Relaxed point defects in ZnHfO3 (R3c)

Each is one defect in a periodic cell, named by the atoms that it adds and removes. Nearby atoms may have rearranged, and its site needn't be the most stable one. Unless it was free, the lattice is the bulk crystal's, which may come from another functional.

One Hf vacancy (Hf15O48Zn16, charge -4), loosely relaxed in r2SCAN:
79
Lattice="-5.2825 -9.1496 0 -10.565 0 0 -5.2825 -3.0499 -9.5517" pbc="T T T"
O -16.564 -10.598 -8.552
O -11.364 -10.37 -8.564
O -6.468 -4.66 -8.566
O -13.862 -3.272 -8.566
O -8.921 -9.07 -8.507
O -14.233 -9.048 -8.55
O -16.746 -7.806 -8.548
O -11.483 -7.713 -8.471
O -8.712 -6.088 -8.471
O -13.959 -6.039 -8.507
O -11.504 -4.5 -8.475
O -8.816 -3.193 -8.505
Zn -18.521 -10.7 -8.134
Zn -13.166 -10.693 -8.121
Zn -15.852 -6.058 -8.123
Zn -10.567 -6.1 -7.824
Hf -10.596 -9.2 -7.176
Hf -15.847 -9.149 -7.174
Hf -7.864 -4.576 -7.178
Hf -13.234 -4.526 -7.175
O -15.104 -7.551 -6.15
O -9.808 -7.535 -6.167
O -12.182 -6.035 -6.163
O -9.698 -4.733 -6.167
O -14.836 -10.593 -6.147
O -9.556 -10.615 -6.128
O -17.601 -9.305 -6.145
O -12.311 -9.288 -6.073
O -6.932 -6.015 -6.07
O -14.983 -4.72 -6.134
O -12.453 -2.996 -6.073
O -7.162 -2.963 -6.135
Zn -13.21 -7.61 -5.517
Zn -7.931 -7.634 -5.511
Zn -10.553 -3.057 -5.515
Zn -5.285 -3.052 -5.484
Hf -18.464 -10.662 -4.78
Hf -13.232 -10.658 -4.779
Hf -15.849 -6.129 -4.78
Hf -10.566 -6.101 -4.82
O -13.919 -9.065 -3.77
O -8.73 -9.031 -3.832
O -11.541 -7.552 -3.791
O -6.323 -7.521 -3.772
O -14.021 -6.228 -3.834
O -8.821 -6.225 -3.788
O -11.33 -4.532 -3.786
O -8.945 -3.047 -3.834
O -11.457 -1.724 -3.773
O -5.998 -4.491 -3.739
O -3.677 -2.952 -3.739
O -6.175 -1.713 -3.738
Zn -10.594 -9.172 -3.144
Zn -7.894 -4.591 -3.144
Zn -13.208 -4.544 -3.145
Zn -15.848 -9.151 -2.561
Hf -13.185 -7.615 -2.43
Hf -7.944 -7.615 -2.426
Hf -10.563 -3.074 -2.427
Hf -5.281 -3.051 -2.318
O -7.012 -9.055 -1.537
O -14.9 -7.698 -1.539
O -9.782 -1.546 -1.538
O -12.125 -9.073 -1.414
O -9.692 -7.774 -1.367
O -12.453 -6.023 -1.365
O -7.208 -5.965 -1.417
O -9.554 -4.507 -1.36
O -12.359 -3.264 -1.417
O -4.331 -4.549 -1.328
O -7.059 -3.126 -1.333
O -4.458 -1.476 -1.332
Zn -10.567 -6.101 -0.709
Zn -5.378 -6.396 -0.642
Zn -2.335 -1.464 -0.646
Zn -8.129 -1.297 -0.645
Hf -2.707 -4.558 -0.016
Hf -7.879 -4.526 -0.015
Hf -5.26 -0.066 -0.018

One Hf vacancy (Hf15O48Zn16, charge -3, atomic moments summing to 0.9 μB), loosely relaxed in r2SCAN:
79
Lattice="-5.2825 -9.1496 0 -10.565 0 0 -5.2825 -3.0499 -9.5517" pbc="T T T"
O -16.565 -10.592 -8.558
O -11.396 -10.333 -8.584
O -6.5 -4.69 -8.574
O -13.882 -3.274 -8.564
O -14.228 -9.052 -8.546
O -8.937 -9.071 -8.514
O -16.737 -7.792 -8.544
O -11.454 -7.776 -8.482
O -8.72 -6.086 -8.46
O -13.953 -6.045 -8.512
O -11.509 -4.519 -8.49
O -8.813 -3.197 -8.502
Zn -18.518 -10.701 -8.178
Zn -13.208 -10.685 -8.101
Zn -15.842 -6.059 -8.111
Zn -10.585 -6.109 -7.81
Hf -15.856 -9.15 -7.165
Hf -13.235 -4.515 -7.176
Hf -10.532 -9.16 -7.093
Hf -7.906 -4.571 -7.132
O -14.834 -10.594 -6.152
O -17.612 -9.304 -6.15
O -15.099 -7.553 -6.154
O -9.79 -7.524 -6.153
O -12.157 -6.053 -6.196
O -9.721 -4.737 -6.164
O -7.154 -2.961 -6.156
O -9.568 -10.628 -6.134
O -12.298 -9.291 -6.093
O -6.931 -6.007 -6.074
O -14.985 -4.725 -6.149
O -12.452 -2.994 -6.077
Zn -13.206 -7.611 -5.53
Zn -7.909 -7.628 -5.486
Zn -5.288 -3.068 -5.461
Zn -10.561 -3.048 -5.499
Hf -18.452 -10.667 -4.779
Hf -13.234 -10.653 -4.779
Hf -15.842 -6.131 -4.781
Hf -10.573 -6.094 -4.787
O -13.928 -9.072 -3.77
O -8.723 -9.034 -3.832
O -11.545 -7.563 -3.8
O -6.319 -7.524 -3.775
O -14.009 -6.231 -3.844
O -8.819 -6.221 -3.786
O -11.338 -4.526 -3.785
O -8.949 -3.043 -3.839
O -11.454 -1.712 -3.767
O -5.996 -4.49 -3.742
O -3.681 -2.953 -3.747
O -6.173 -1.714 -3.746
Zn -7.893 -4.585 -3.159
Zn -13.215 -4.542 -3.153
Zn -10.589 -9.177 -3.145
Zn -15.845 -9.152 -2.567
Hf -13.188 -7.621 -2.428
Hf -7.939 -7.617 -2.421
Hf -10.563 -3.067 -2.42
Hf -5.28 -3.047 -2.325
O -7 -9.038 -1.508
O -14.89 -7.7 -1.522
O -9.79 -1.551 -1.514
O -12.128 -9.08 -1.413
O -9.691 -7.777 -1.366
O -12.451 -6.02 -1.362
O -7.192 -5.972 -1.407
O -9.552 -4.515 -1.361
O -12.361 -3.25 -1.407
O -4.315 -4.536 -1.332
O -7.057 -3.138 -1.332
O -4.459 -1.473 -1.338
Zn -5.337 -6.346 -0.677
Zn -10.568 -6.11 -0.715
Zn -2.376 -1.447 -0.661
Zn -8.121 -1.322 -0.641
Hf -2.688 -4.56 -0.029
Hf -7.9 -4.532 -0.04
Hf -5.269 -0.065 -0.025

One interstitial O atom (Hf16O49Zn16, charge -1, atomic moments summing to 0.9 μB), loosely relaxed in r2SCAN:
81
Lattice="-5.2825 -9.1496 0 -10.565 0 0 -5.2825 -3.0499 -9.5517" pbc="T T T"
Hf -10.596 -12.116 -9.526
Hf -7.932 -7.646 -9.513
Hf -10.558 -3.086 -9.51
Zn -15.953 -6.112 -8.714
O -14.268 -9.047 -8.564
O -11.432 -7.777 -8.566
O -14.008 -5.996 -8.617
O -11.378 -10.579 -8.476
O -8.99 -9.092 -8.545
O -8.668 -6.058 -8.45
O -11.592 -4.527 -8.5
O -14.1 -3.197 -8.523
O -8.834 -3.218 -8.452
O -16.581 -10.671 -8.44
O -16.76 -7.875 -8.424
O -6.253 -4.391 -8.419
Zn -18.494 -10.664 -7.864
Zn -13.276 -10.663 -7.879
Zn -10.563 -6.104 -7.878
Hf -13.273 -4.619 -7.188
Hf -7.885 -4.597 -7.154
Hf -15.854 -9.12 -7.113
Hf -10.597 -9.146 -7.148
O -14.72 -10.615 -6.222
O -9.523 -10.557 -6.169
O -17.652 -9.341 -6.158
O -12.327 -9.308 -6.114
O -9.871 -7.517 -6.139
O -12.228 -6.037 -6.135
O -14.961 -4.781 -6.108
O -9.699 -4.709 -6.111
O -12.506 -3.018 -6.115
O -15.098 -7.644 -6.002
O -7.01 -6.05 -6.032
O -7.14 -3.012 -6.05
Zn -10.571 -3 -5.773
Zn -5.23 -3.053 -5.631
Zn -7.986 -7.68 -5.51
Zn -13.209 -7.648 -5.421
Hf -10.593 -6.061 -4.771
Hf -5.336 -6.114 -4.827
Hf -13.196 -1.548 -4.738
Hf -7.918 -1.546 -4.738
O -11.082 -1.531 -4.131
O -3.943 -3.026 -4.01
O -8.677 -9.028 -3.789
O -13.873 -9.049 -3.719
O -6.313 -7.564 -3.711
O -11.586 -7.514 -3.726
O -14.118 -6.28 -3.726
O -8.868 -6.261 -3.708
O -11.408 -4.514 -3.706
O -8.921 -2.976 -3.694
O -6.209 -1.606 -3.664
O -6.079 -4.586 -3.647
Zn -13.353 -4.523 -3.4
Zn -15.748 -9.056 -3.1
Zn -10.558 -9.103 -3.089
Zn -7.975 -4.594 -3.131
O -12.545 -2.175 -2.877
Hf -10.647 -3.008 -2.475
Hf -7.92 -7.615 -2.385
Hf -5.342 -3.038 -2.442
Hf -13.174 -7.573 -2.342
O -9.7 -7.816 -1.357
O -7.167 -6.008 -1.353
O -9.547 -4.464 -1.383
O -4.132 -4.413 -1.437
O -4.519 -1.471 -1.365
O -9.876 -1.359 -1.419
O -12.197 -9.06 -1.321
O -6.937 -9.009 -1.293
O -14.975 -7.717 -1.348
O -12.414 -6.042 -1.273
O -7.047 -3.183 -1.347
Zn -2.592 -1.58 -1.004
Zn -5.248 -6.001 -0.793
O -11.942 -3.206 -0.82
Zn -7.974 -1.501 -0.816
Zn -10.516 -6.097 -0.722
Hf -7.918 -4.575 -0.027

One interstitial Hf atom (Hf17O48Zn16, charge +4), loosely relaxed in r2SCAN:
81
Lattice="-5.2825 -9.1496 0 -10.565 0 0 -5.2825 -3.0499 -9.5517" pbc="T T T"
Hf -15.813 -12.151 -9.467
Hf -18.463 -7.681 -9.468
Hf -13.265 -7.626 -9.468
O -11.246 -10.672 -8.532
O -16.587 -10.575 -8.467
O -14.248 -9.083 -8.468
O -16.71 -7.808 -8.469
O -11.446 -7.821 -8.492
O -8.643 -6.013 -8.487
O -11.608 -4.486 -8.495
O -6.272 -4.414 -8.538
O -14.179 -3.234 -8.535
O -8.911 -9.129 -8.429
O -14.011 -6.026 -8.424
O -8.772 -3.16 -8.425
Zn -18.458 -10.748 -7.992
Zn -13.162 -10.615 -7.986
Zn -15.924 -6.102 -7.996
Zn -10.568 -6.107 -7.849
Zn -5.289 -3.06 -7.399
Hf -15.846 -9.155 -7.109
Hf -10.545 -9.085 -7.136
Hf -13.151 -4.625 -7.138
Hf -7.992 -4.603 -7.136
O -12.324 -9.415 -6.149
O -17.612 -9.249 -6.051
O -15.044 -7.576 -6.054
O -9.804 -7.523 -6.13
O -12.166 -6.051 -6.133
O -6.818 -5.973 -6.147
O -9.716 -4.738 -6.131
O -12.547 -2.924 -6.147
O -9.678 -10.729 -6.04
O -14.878 -10.635 -6.05
O -15.013 -4.551 -6.047
O -6.995 -3.027 -6.045
Zn -13.125 -7.687 -5.529
Zn -7.909 -7.529 -5.526
Zn -10.654 -3.092 -5.522
Hf -5.279 -3.054 -4.873
Hf -18.421 -10.58 -4.745
Hf -15.799 -6.211 -4.746
Hf -10.561 -6.102 -4.726
Hf -8.035 -1.519 -4.742
O -11.595 -7.578 -3.777
O -6.33 -7.554 -3.751
O -8.77 -6.26 -3.772
O -11.327 -4.476 -3.77
O -11.423 -1.716 -3.751
O -8.743 -9.083 -3.718
O -13.933 -9.046 -3.749
O -14.053 -6.193 -3.724
O -8.894 -3.04 -3.724
O -5.942 -4.507 -3.613
O -3.691 -2.901 -3.61
O -6.207 -1.753 -3.608
Zn -15.845 -9.154 -3.454
Zn -10.603 -9.151 -3.027
Zn -7.9 -4.613 -3.023
Zn -13.187 -4.545 -3.025
Hf -13.158 -7.575 -2.388
Hf -7.989 -7.616 -2.387
Hf -10.539 -3.121 -2.387
Hf -5.28 -3.051 -1.987
O -6.969 -9.121 -1.437
O -14.972 -7.702 -1.437
O -9.744 -1.483 -1.439
O -12.15 -9.044 -1.336
O -9.702 -7.78 -1.317
O -12.449 -6.01 -1.32
O -7.224 -6.008 -1.338
O -9.544 -4.519 -1.314
O -12.314 -3.259 -1.334
O -4.263 -4.542 -1.223
O -7.08 -3.194 -1.226
O -4.498 -1.429 -1.218
Zn -10.568 -6.104 -0.694
Zn -5.352 -6.107 -0.703
Zn -2.598 -1.584 -0.703
Zn -7.891 -1.468 -0.704
Hf -15.842 -9.148 -0.413

One interstitial Hf atom (Hf17O48Zn16, charge +3, atomic moments summing to 0.9 μB), loosely relaxed in r2SCAN:
81
Lattice="-5.2825 -9.1496 0 -10.565 0 0 -5.2825 -3.0499 -9.5517" pbc="T T T"
Hf -15.805 -12.164 -9.476
Hf -18.476 -7.681 -9.476
Hf -13.259 -7.613 -9.476
O -11.234 -10.651 -8.556
O -6.294 -4.412 -8.561
O -14.162 -3.254 -8.562
O -16.58 -10.585 -8.469
O -14.239 -9.074 -8.469
O -16.721 -7.804 -8.468
O -11.446 -7.815 -8.491
O -8.646 -6.015 -8.486
O -11.602 -4.488 -8.493
O -8.895 -9.136 -8.418
O -14.024 -6.034 -8.416
O -8.774 -3.143 -8.414
Zn -18.448 -10.767 -7.966
Zn -13.149 -10.601 -7.96
Zn -15.944 -6.095 -7.972
Zn -10.566 -6.106 -7.883
Zn -5.279 -3.059 -7.455
Hf -15.845 -9.154 -7.112
Hf -10.527 -9.09 -7.117
Hf -13.162 -4.642 -7.118
Hf -7.996 -4.582 -7.117
O -12.334 -9.448 -6.175
O -6.785 -5.969 -6.174
O -12.568 -2.899 -6.177
O -9.79 -7.503 -6.138
O -12.163 -6.076 -6.137
O -9.738 -4.729 -6.136
O -14.916 -10.613 -6.011
O -17.578 -9.228 -6.017
O -15.041 -7.62 -6.014
O -9.62 -10.536 -5.932
O -14.875 -4.706 -5.937
O -7.194 -3.07 -5.934
Zn -13.117 -7.718 -5.528
Zn -7.891 -7.513 -5.53
Zn -10.679 -3.081 -5.524
Hf -5.279 -3.056 -5.034
Hf -7.886 -10.564 -4.723
Hf -15.766 -6.194 -4.725
Hf -10.564 -6.101 -4.74
Hf -8.037 -1.554 -4.722
O -11.593 -7.58 -3.784
O -8.77 -6.256 -3.782
O -11.33 -4.476 -3.777
O -8.738 -9.071 -3.672
O -13.928 -9.04 -3.74
O -6.339 -7.553 -3.746
O -14.047 -6.205 -3.674
O -5.957 -4.509 -3.656
O -8.909 -3.04 -3.675
O -3.682 -2.913 -3.658
O -11.421 -1.722 -3.745
O -6.201 -1.742 -3.652
Zn -15.843 -9.153 -3.619
Zn -10.61 -9.162 -3.043
Zn -7.889 -4.613 -3.042
Zn -13.193 -4.537 -3.042
Hf -13.155 -7.584 -2.379
Hf -7.985 -7.609 -2.379
Hf -10.549 -3.119 -2.377
Hf -5.281 -3.051 -2.088
O -6.994 -9.115 -1.416
O -14.958 -7.685 -1.418
O -9.739 -1.503 -1.421
O -12.14 -9.054 -1.338
O -9.7 -7.772 -1.309
O -12.442 -6.018 -1.308
O -7.221 -5.991 -1.343
O -9.554 -4.521 -1.303
O -12.33 -3.263 -1.338
O -4.276 -4.527 -1.234
O -7.061 -3.187 -1.235
O -4.505 -1.447 -1.232
Zn -10.567 -6.105 -0.671
Zn -5.353 -6.096 -0.683
Zn -2.609 -1.591 -0.684
Zn -7.884 -1.471 -0.681
Hf -15.845 -9.15 -0.455

O in place of one Zn atom (Hf16O49Zn15, charge +2), relaxed in r2SCAN:
80
Lattice="-5.2825 -9.1496 0 -10.565 0 0 -5.2825 -3.0499 -9.5517" pbc="T T T"
Hf -10.573 -12.189 -9.528
Hf -18.489 -7.655 -9.548
O -16.515 -10.572 -8.567
O -11.372 -10.564 -8.554
O -13.93 -5.959 -8.61
O -8.952 -9.095 -8.464
O -14.271 -9.023 -8.545
O -16.736 -7.755 -8.454
O -11.482 -7.733 -8.523
O -8.703 -6.058 -8.488
O -11.592 -4.481 -8.534
O -6.302 -4.516 -8.534
O -8.779 -3.199 -8.456
O -14.102 -3.134 -8.464
Zn -18.389 -10.641 -8.03
Zn -13.274 -10.617 -8.021
Zn -15.798 -6.106 -7.892
Zn -10.609 -6.061 -7.867
Hf -10.675 -9.044 -7.283
Hf -7.933 -4.711 -7.267
Hf -13.188 -4.547 -7.186
Hf -15.851 -9.16 -7.134
O -14.999 -4.967 -6.318
O -14.732 -10.635 -6.171
O -17.699 -9.423 -6.208
O -12.148 -6 -6.173
O -6.738 -2.826 -6.185
O -9.973 -10.923 -6.105
O -12.338 -9.263 -6.101
O -15.094 -7.599 -6.081
O -9.836 -7.592 -6.121
O -6.944 -6.046 -6.106
O -9.641 -4.735 -6.135
O -12.469 -2.978 -6.117
O -5.439 -2.856 -5.734
Zn -7.93 -7.698 -5.551
Zn -13.197 -7.547 -5.482
Zn -10.516 -3.064 -5.545
Hf -10.545 -6.092 -4.771
Hf -5.314 -6.075 -4.76
Hf -13.201 -10.543 -4.674
Hf -13.128 -1.604 -4.697
O -8.673 -9.093 -3.825
O -6.318 -7.568 -3.781
O -11.616 -7.521 -3.753
O -11.29 -4.474 -3.764
O -8.922 -2.962 -3.806
O -13.989 -9.046 -3.698
O -14.086 -6.255 -3.747
O -8.807 -6.248 -3.736
O -6.037 -4.549 -3.671
O -3.579 -2.973 -3.654
O -11.425 -1.666 -3.728
O -6.226 -1.577 -3.601
Zn -7.929 -4.556 -3.158
Zn -10.539 -9.081 -3.133
Zn -13.175 -4.606 -3.13
Zn -15.87 -9.117 -3.039
Hf -5.27 -3.036 -2.459
Hf -13.189 -7.613 -2.351
Hf -7.923 -7.616 -2.429
Hf -10.534 -3.061 -2.379
O -6.886 -9.069 -1.39
O -14.982 -7.785 -1.363
O -9.69 -7.832 -1.413
O -7.197 -6.04 -1.356
O -9.561 -4.525 -1.379
O -7.063 -3.223 -1.399
O -9.816 -1.431 -1.353
O -12.206 -9.056 -1.298
O -12.447 -6.026 -1.321
O -4.258 -4.485 -1.327
O -12.292 -3.24 -1.339
O -4.508 -1.469 -1.331
Zn -5.291 -6.089 -0.941
Zn -2.6 -1.543 -0.946
Zn -7.911 -1.536 -0.763
Zn -10.543 -6.148 -0.717
Hf -7.951 -4.555 -0.059
Hf -5.235 -0.036 -0.012

O in place of one Zn atom (Hf16O49Zn15, charge -2), loosely relaxed in r2SCAN:
80
Lattice="-5.2825 -9.1496 0 -10.565 0 0 -5.2825 -3.0499 -9.5517" pbc="T T T"
Hf -10.567 -12.175 -9.544
Hf -10.594 -3.05 -9.537
O -13.988 -3.194 -8.7
O -8.972 -9.035 -8.595
O -13.903 -5.974 -8.63
O -8.821 -3.24 -8.566
O -16.618 -10.557 -8.544
O -11.325 -10.578 -8.533
O -14.204 -9.068 -8.516
O -16.713 -7.773 -8.543
O -11.429 -7.762 -8.541
O -8.669 -6.004 -8.516
O -11.567 -4.482 -8.493
O -6.292 -4.499 -8.53
Zn -15.809 -6.108 -8.09
Zn -13.233 -10.719 -7.876
Zn -18.532 -10.634 -7.914
Zn -10.566 -6.083 -7.868
Hf -10.577 -9.164 -7.159
Hf -13.229 -4.49 -7.167
Hf -15.853 -9.138 -7.119
Hf -7.881 -4.565 -7.123
O -9.354 -10.43 -6.281
O -15.001 -5.245 -6.349
O -14.935 -3.743 -6.256
O -9.86 -7.504 -6.164
O -12.354 -2.932 -6.157
O -7.355 -2.88 -6.249
O -14.834 -10.543 -6.11
O -17.556 -9.258 -6.076
O -12.306 -9.252 -6.103
O -12.213 -5.979 -6.125
O -9.688 -4.732 -6.134
O -15.124 -7.617 -6.044
O -7.001 -6.031 -6.033
Zn -7.998 -7.675 -5.505
Zn -13.231 -7.585 -5.506
Zn -10.497 -3.015 -5.521
Hf -10.582 -6.076 -4.774
Hf -7.824 -1.554 -4.8
Hf -2.72 -1.597 -4.818
Hf -5.383 -6.126 -4.698
O -8.676 -9.068 -3.762
O -8.945 -2.967 -3.77
O -11.459 -1.706 -3.774
O -13.932 -9.075 -3.746
O -6.293 -7.6 -3.687
O -11.598 -7.517 -3.745
O -14.119 -6.25 -3.748
O -8.823 -6.274 -3.729
O -11.317 -4.502 -3.72
O -6.163 -1.617 -3.69
O -6.066 -4.569 -3.648
O -3.552 -2.954 -3.604
Zn -15.823 -9.216 -3.214
Zn -10.57 -9.105 -3.087
Zn -13.205 -4.612 -3.078
Zn -7.966 -4.575 -3.075
Hf -5.281 -3.03 -2.484
Hf -7.932 -7.653 -2.37
Hf -13.231 -7.636 -2.395
Hf -10.584 -3.029 -2.406
O -12.185 -9.056 -1.377
O -14.987 -7.756 -1.362
O -9.704 -7.773 -1.361
O -12.472 -5.99 -1.389
O -7.182 -6.038 -1.354
O -9.545 -4.495 -1.374
O -4.252 -4.464 -1.367
O -7.047 -3.21 -1.387
O -9.843 -1.409 -1.406
O -4.573 -1.431 -1.353
O -6.931 -9.077 -1.321
O -12.293 -3.172 -1.311
Zn -5.269 -6.058 -0.752
Zn -10.583 -6.09 -0.711
Zn -7.936 -1.526 -0.746
Zn -2.692 -1.516 -0.715
Hf -7.898 -4.577 -0.007
Hf -2.66 -4.539 -0.004

O in place of one Zn atom (Hf16O49Zn15, charge +1, atomic moments summing to 0.9 μB), loosely relaxed in r2SCAN:
80
Lattice="-5.2825 -9.1496 0 -10.565 0 0 -5.2825 -3.0499 -9.5517" pbc="T T T"
Hf -10.566 -12.181 -9.525
Hf -18.482 -7.655 -9.534
O -16.525 -10.583 -8.566
O -14.274 -9.03 -8.552
O -13.906 -5.968 -8.63
O -11.373 -10.571 -8.531
O -8.961 -9.092 -8.466
O -11.476 -7.728 -8.538
O -8.701 -6.059 -8.483
O -11.59 -4.476 -8.53
O -6.301 -4.507 -8.54
O -8.778 -3.205 -8.465
O -14.115 -3.127 -8.456
O -16.738 -7.76 -8.45
Zn -18.396 -10.64 -8.016
Zn -13.28 -10.623 -8.006
Zn -15.776 -6.092 -7.922
Zn -10.613 -6.05 -7.872
Hf -10.691 -9.034 -7.278
Hf -7.922 -4.701 -7.265
Hf -13.225 -4.553 -7.179
Hf -15.851 -9.16 -7.131
O -14.94 -5.013 -6.285
O -14.731 -10.647 -6.174
O -17.708 -9.427 -6.212
O -12.128 -6.001 -6.182
O -6.779 -2.807 -6.169
O -10.003 -10.877 -6.063
O -12.355 -9.235 -6.106
O -9.832 -7.6 -6.115
O -6.95 -6.038 -6.102
O -9.627 -4.73 -6.124
O -12.473 -2.979 -6.113
O -15.106 -7.666 -6.044
O -5.442 -2.858 -5.812
Zn -10.52 -3.065 -5.552
Zn -7.923 -7.697 -5.543
Zn -13.213 -7.52 -5.497
Hf -10.547 -6.096 -4.773
Hf -5.289 -6.063 -4.799
Hf -13.201 -10.534 -4.683
Hf -13.131 -1.606 -4.702
O -8.676 -9.104 -3.816
O -6.327 -7.567 -3.791
O -11.295 -4.478 -3.76
O -8.919 -2.954 -3.797
O -13.987 -9.056 -3.67
O -11.607 -7.517 -3.74
O -14.08 -6.26 -3.738
O -8.809 -6.253 -3.737
O -6.024 -4.56 -3.672
O -3.575 -2.974 -3.655
O -11.425 -1.668 -3.729
O -6.232 -1.574 -3.605
Zn -7.918 -4.558 -3.179
Zn -10.54 -9.085 -3.117
Zn -13.185 -4.607 -3.106
Zn -15.876 -9.113 -3.049
Hf -5.281 -3.039 -2.479
Hf -13.189 -7.614 -2.351
Hf -7.915 -7.619 -2.434
Hf -10.531 -3.06 -2.383
O -6.885 -9.073 -1.388
O -14.983 -7.773 -1.356
O -9.685 -7.829 -1.411
O -7.19 -6.052 -1.352
O -9.562 -4.529 -1.387
O -7.051 -3.239 -1.408
O -9.817 -1.431 -1.355
O -12.205 -9.049 -1.297
O -12.447 -6.022 -1.317
O -4.245 -4.475 -1.333
O -12.286 -3.238 -1.332
O -4.514 -1.469 -1.337
Zn -5.284 -6.069 -0.946
Zn -2.609 -1.543 -0.942
Zn -7.904 -1.547 -0.788
Zn -10.54 -6.15 -0.711
Hf -7.952 -4.549 -0.067
Hf -5.243 -0.038 -0.009

O in place of one Zn atom (Hf16O49Zn15, charge -1, atomic moments summing to 0.9 μB), loosely relaxed in r2SCAN:
80
Lattice="-5.2825 -9.1496 0 -10.565 0 0 -5.2825 -3.0499 -9.5517" pbc="T T T"
Hf -10.588 -12.187 -9.539
O -8.99 -9.034 -8.616
O -16.721 -7.808 -8.581
O -13.909 -5.981 -8.573
O -14.046 -3.21 -8.597
O -8.817 -3.248 -8.569
O -16.633 -10.583 -8.517
O -11.328 -10.59 -8.522
O -14.211 -9.072 -8.528
O -11.426 -7.755 -8.547
O -8.637 -5.994 -8.545
O -11.543 -4.514 -8.501
O -6.228 -4.517 -8.454
Zn -15.803 -6.167 -8.082
Zn -13.239 -10.718 -7.881
Zn -18.552 -10.617 -7.926
Zn -10.507 -6.115 -7.872
Hf -10.593 -9.164 -7.172
Hf -13.104 -4.481 -7.207
Hf -15.849 -9.142 -7.139
Hf -7.885 -4.559 -7.127
O -9.332 -10.385 -6.273
O -15.135 -7.496 -6.158
O -9.866 -7.489 -6.187
O -14.945 -5.011 -6.202
O -7.338 -2.884 -6.249
O -14.835 -10.532 -6.122
O -17.532 -9.229 -6.057
O -12.316 -9.247 -6.108
O -12.22 -5.98 -6.111
O -6.968 -6.033 -6.053
O -9.684 -4.734 -6.133
O -4.409 -3.65 -6.142
O -12.352 -2.948 -6.133
Zn -8.018 -7.66 -5.543
Zn -13.254 -7.587 -5.502
Zn -10.48 -3.009 -5.492
Hf -10.581 -6.079 -4.771
Hf -7.833 -1.555 -4.818
Hf -2.681 -1.549 -4.809
Hf -5.426 -6.193 -4.666
O -13.927 -9.06 -3.771
O -14.129 -6.274 -3.773
O -8.954 -2.965 -3.777
O -11.45 -1.696 -3.758
O -8.677 -9.067 -3.749
O -11.582 -7.531 -3.733
O -8.812 -6.288 -3.737
O -6.077 -4.588 -3.668
O -11.321 -4.507 -3.719
O -3.584 -2.98 -3.702
O -6.176 -1.624 -3.696
O -6.291 -7.637 -3.646
Zn -15.789 -9.233 -3.158
Zn -10.567 -9.128 -3.105
Zn -13.224 -4.623 -3.115
Zn -7.982 -4.575 -3.099
Hf -5.29 -3.047 -2.508
Hf -13.224 -7.642 -2.396
Hf -10.59 -3.042 -2.406
Hf -7.944 -7.657 -2.348
O -14.982 -7.779 -1.354
O -9.725 -7.768 -1.353
O -12.472 -5.998 -1.406
O -9.54 -4.485 -1.37
O -4.247 -4.474 -1.404
O -7.048 -3.222 -1.396
O -9.846 -1.416 -1.393
O -4.591 -1.43 -1.385
O -12.222 -9.069 -1.338
O -6.956 -9.092 -1.289
O -7.181 -6.045 -1.346
O -12.309 -3.167 -1.331
Zn -5.264 -6.069 -0.762
Zn -7.951 -1.553 -0.793
Zn -10.584 -6.069 -0.721
Zn -2.724 -1.534 -0.718
Hf -10.581 -9.134 0
Hf -7.891 -4.58 -0.005
Hf -2.664 -4.553 -0.034

O in place of one Hf atom (Hf15O49Zn16, charge +2, atomic moments summing to 1.7 μB), loosely relaxed in r2SCAN:
80
Lattice="-5.2825 -9.1496 0 -10.565 0 0 -5.2825 -3.0499 -9.5517" pbc="T T T"
O -10.413 -11.923 -8.878
O -16.566 -10.577 -8.555
O -8.968 -9.051 -8.553
O -11.431 -7.85 -8.552
O -13.938 -5.916 -8.627
O -6.509 -4.817 -8.61
O -11.078 -10.786 -8.516
O -14.195 -9.097 -8.532
O -16.7 -7.802 -8.544
O -8.685 -6.033 -8.505
O -11.658 -4.482 -8.547
O -8.774 -3.217 -8.541
O -14.419 -2.876 -8.459
Zn -10.61 -6.104 -8.049
Zn -15.787 -6.134 -7.935
Zn -13.289 -10.715 -7.758
Zn -18.403 -10.509 -7.794
Hf -15.822 -9.137 -7.159
Hf -10.483 -9.063 -7.079
Hf -13.172 -4.686 -7.097
Hf -8.014 -4.603 -7.082
O -12.544 -2.938 -6.269
O -14.812 -10.616 -6.169
O -12.329 -9.384 -6.237
O -17.616 -9.33 -6.191
O -15.083 -7.5 -6.199
O -15.005 -4.747 -6.209
O -9.801 -4.712 -6.167
O -7.161 -2.978 -6.19
O -9.576 -10.564 -6.096
O -9.776 -7.499 -6.131
O -12.232 -6.092 -6.121
O -6.955 -6.024 -6.067
Zn -13.228 -7.73 -5.489
Zn -5.276 -3.056 -5.51
Zn -10.649 -2.995 -5.522
Zn -7.888 -7.66 -5.448
Hf -10.542 -6.071 -4.761
Hf -5.306 -6.116 -4.786
Hf -2.636 -1.521 -4.754
Hf -7.945 -1.56 -4.745
O -13.969 -9.062 -3.787
O -8.667 -9.021 -3.835
O -11.571 -7.602 -3.827
O -6.3 -7.607 -3.785
O -11.366 -4.516 -3.776
O -5.985 -4.487 -3.768
O -8.934 -3.042 -3.813
O -3.667 -2.979 -3.784
O -11.414 -1.744 -3.849
O -14.08 -6.275 -3.74
O -8.799 -6.226 -3.747
O -6.172 -1.675 -3.743
Zn -10.507 -9.18 -3.162
Zn -13.24 -4.572 -3.092
Zn -7.875 -4.561 -3.135
Zn -15.844 -9.171 -2.774
Hf -13.065 -7.636 -2.425
Hf -7.922 -7.606 -2.389
Hf -10.581 -3.076 -2.428
Hf -5.26 -3.026 -2.387
O -15.017 -7.539 -1.683
O -6.903 -9.115 -1.579
O -9.764 -1.435 -1.594
O -9.712 -7.814 -1.404
O -12.441 -6.024 -1.376
O -9.55 -4.502 -1.36
O -4.233 -4.471 -1.376
O -12.341 -3.22 -1.399
O -7.037 -3.241 -1.393
O -4.488 -1.432 -1.363
O -12.255 -9.093 -1.301
O -7.156 -6.029 -1.337
Zn -7.994 -1.581 -0.83
Zn -10.554 -6.116 -0.711
Zn -5.26 -6.025 -0.733
Zn -2.528 -1.453 -0.728
Hf -13.173 -4.552 -0.018
Hf -7.94 -4.592 -0.03
Hf -5.267 -0.01 -0.002
